Relaxed structures: P42/nmc HfO2(001) on P21/c TaON(100)

2 cells of HfO2(001) on 1 of TaON(100), with [1-10] along [010]; the film is strained by +2.6% and −0.2% in the plane and −0.3% along its normal. The learned potential PET-MAD placed the film on the substrate, for up to three pairs of terminations. DFT then relaxed up to 6 Å on each side of the interface, with the rest of the substrate held and the rest of the film rigid, and the same atoms of each slab alone.

The strained slab of P42/nmc HfO2(001) alone (14 Hf and 28 O atoms), relaxed in r2SCAN+rVV10:
42
Lattice="5.0313 0 0 0 5.1739 0 0 0 30.72" pbc="T T F"
O 4.145 1.165 6.625
O 1.63 3.75 6.627
Hf 0.415 2.484 7.519
Hf 2.931 5.073 7.517
O 1.5 1.015 8.395
O 4.017 3.605 8.391
O 3.832 0.781 9.313
O 1.315 3.364 9.315
Hf 2.359 1.865 10.243
Hf 4.875 4.454 10.238
O 1.157 0.55 11.2
O 3.675 3.141 11.198
O 3.66 0.543 11.834
O 1.149 3.123 11.836
Hf 4.867 1.887 12.823
Hf 2.352 4.474 12.823
O 1.097 0.597 13.845
O 3.612 3.184 13.845
O 3.614 0.596 14.369
O 1.099 3.183 14.369
Hf 2.353 1.887 15.392
Hf 4.868 4.474 15.392
O 1.098 0.592 16.414
O 3.614 3.179 16.414
O 3.612 0.592 16.938
O 1.097 3.179 16.938
Hf 4.867 1.887 17.96
Hf 2.352 4.474 17.96
O 1.108 0.607 18.955
O 3.624 3.194 18.955
O 3.621 0.601 19.58
O 1.106 3.188 19.58
Hf 2.342 1.877 20.561
Hf 4.858 4.464 20.561
O 1.104 0.569 21.513
O 3.62 3.156 21.513
O 3.623 0.563 22.277
O 1.107 3.15 22.277
Hf 4.875 1.861 23.186
Hf 2.359 4.448 23.186
O 1.103 0.567 24.109
O 3.619 3.154 24.109
